Relaxed structures: F-43m GaP(110) on Cmc21 Bi2SiO5(110)

2 cells of GaP(110) on 1 of Bi2SiO5(110), with [001] along [001]; the film is strained by +4.7% and −2.3% in the plane and +0.2% along its normal. The learned potential PET-MAD placed the film on the substrate, for up to three pairs of terminations. DFT then relaxed up to 6 Å on each side of the interface, with the rest of the substrate held and the rest of the film rigid, and the same atoms of each slab alone.

The interface (16 Bi, 20 Ga, 40 O, 20 P and 8 Si atoms), relaxed in r2SCAN+rVV10:
104
Lattice="5.3101 0 0 0 8.0458 0 0 0 53.76" pbc="T T F"
Bi 4.846 4.346 7.321
O 3.321 5.763 7.81
O 3.7 2.759 7.912
O 3.202 0.245 8.942
O 0.659 3.653 8.927
Bi 5.043 1.538 9.113
Si 3.053 6.719 9.088
O 1.515 6.429 9.652
O 4.144 6.163 10.212
Bi 2.441 3.776 10.435
Si 0.353 6.205 10.826
O 4.101 2.148 10.924
O 1.429 2.044 11.114
O 0.705 4.795 11.505
O 0.42 7.441 11.848
Bi 2.646 0.336 11.996
Bi 5.302 2.786 12.672
O 3.047 3.943 12.743
O 4.106 1.097 13.556
O 1.451 1.062 13.654
O 3.047 6.556 13.687
Si 2.939 4.976 13.971
Bi 0.021 7.507 14.307
O 1.522 4.688 14.77
O 4.177 4.599 15.014
Bi 2.676 1.78 15.477
Si 0.284 4.311 15.813
O 4.106 0.179 16.131
O 0.392 2.731 16.097
O 1.451 0.144 16.229
O 0.392 5.344 17.041
Bi 2.676 6.473 17.172
Bi 0.021 0.957 17.754
O 3.047 2.085 17.885
O 4.106 7.285 18.697
O 3.047 4.699 18.828
O 1.451 7.25 18.795
Si 2.939 3.119 19.113
Bi 0.021 5.65 19.449
O 1.522 2.83 19.912
O 4.177 2.742 20.156
Bi 2.676 7.968 20.619
Si 0.284 2.453 20.955
O 0.392 0.874 21.239
O 4.106 6.368 21.272
O 1.451 6.332 21.37
O 0.391 3.479 22.191
Bi 2.68 4.649 22.283
Bi 0.03 7.11 22.936
O 3.115 0.088 23.115
O 3.213 2.752 23.726
O 4.161 5.41 23.726
O 1.554 5.278 24.048
Si 2.964 1.244 24.215
Bi 5.216 3.764 24.491
O 1.456 1.12 24.882
O 4.122 1.045 25.419
O 0.313 6.942 25.781
Si 0.302 0.478 25.907
Bi 2.58 6.139 25.901
O 3.812 4.365 26.171
Bi 2.556 2.959 27.147
O 0.693 1.081 27.342
O 1.423 4.813 27.381
P 3.965 6.909 28.728
Ga 0.168 5.085 28.821
Ga 5.228 0.813 29.036
P 4.223 3 29.135
P 1.493 0.896 30.8
P 1.451 4.973 30.83
Ga 2.824 6.916 30.786
Ga 2.723 2.97 30.934
Ga 0.132 0.907 32.749
P 4.138 2.928 32.797
Ga 0.101 4.961 32.764
P 4.122 6.963 32.757
P 1.469 0.922 34.691
Ga 2.767 2.934 34.69
P 1.469 4.945 34.691
Ga 2.767 6.957 34.69
Ga 0.112 0.922 36.615
P 4.124 2.934 36.616
Ga 0.112 4.945 36.615
P 4.124 6.957 36.616
P 1.469 0.922 38.541
Ga 2.767 2.934 38.541
P 1.469 4.945 38.541
Ga 2.767 6.957 38.541
Ga 0.112 0.922 40.466
P 4.124 2.934 40.466
Ga 0.112 4.945 40.466
P 4.124 6.957 40.466
P 1.446 0.923 42.402
Ga 2.753 2.935 42.368
P 1.446 4.946 42.402
Ga 2.753 6.958 42.368
P 4.121 2.933 44.305
P 4.121 6.956 44.305
Ga 0.111 0.921 44.377
Ga 0.111 4.944 44.377
Ga 2.389 2.932 45.86
Ga 2.389 6.955 45.86
P 1.295 0.919 46.43
P 1.295 4.942 46.43

The strained slab of F-43m GaP(110) alone (20 Ga and 20 P atoms), relaxed in r2SCAN+rVV10:
40
Lattice="5.3101 0 0 0 8.0458 0 0 0 30.72" pbc="T T F"
P 3.988 2.923 6.508
P 3.989 6.946 6.508
Ga 5.081 0.913 7.079
Ga 5.082 4.936 7.079
P 1.504 0.912 8.635
Ga 2.803 2.924 8.562
P 1.504 4.935 8.634
Ga 2.803 6.946 8.561
P 4.139 2.925 10.536
P 4.138 6.95 10.536
Ga 0.135 0.915 10.57
Ga 0.134 4.938 10.57
P 1.506 0.915 12.472
Ga 2.803 2.926 12.472
P 1.506 4.938 12.472
Ga 2.803 6.949 12.472
Ga 0.148 0.915 14.397
P 4.161 2.926 14.397
Ga 0.148 4.938 14.397
P 4.161 6.949 14.397
P 1.506 0.915 16.323
Ga 2.803 2.926 16.322
P 1.506 4.938 16.323
Ga 2.803 6.949 16.322
Ga 0.148 0.915 18.248
P 4.161 2.926 18.248
Ga 0.148 4.938 18.248
P 4.161 6.949 18.248
P 1.483 0.915 20.184
Ga 2.789 2.927 20.15
P 1.483 4.938 20.184
Ga 2.789 6.95 20.15
P 4.158 2.925 22.087
P 4.158 6.948 22.087
Ga 0.148 0.914 22.158
Ga 0.148 4.937 22.158
Ga 2.426 2.924 23.642
Ga 2.426 6.947 23.642
P 1.332 0.911 24.212
P 1.332 4.934 24.212
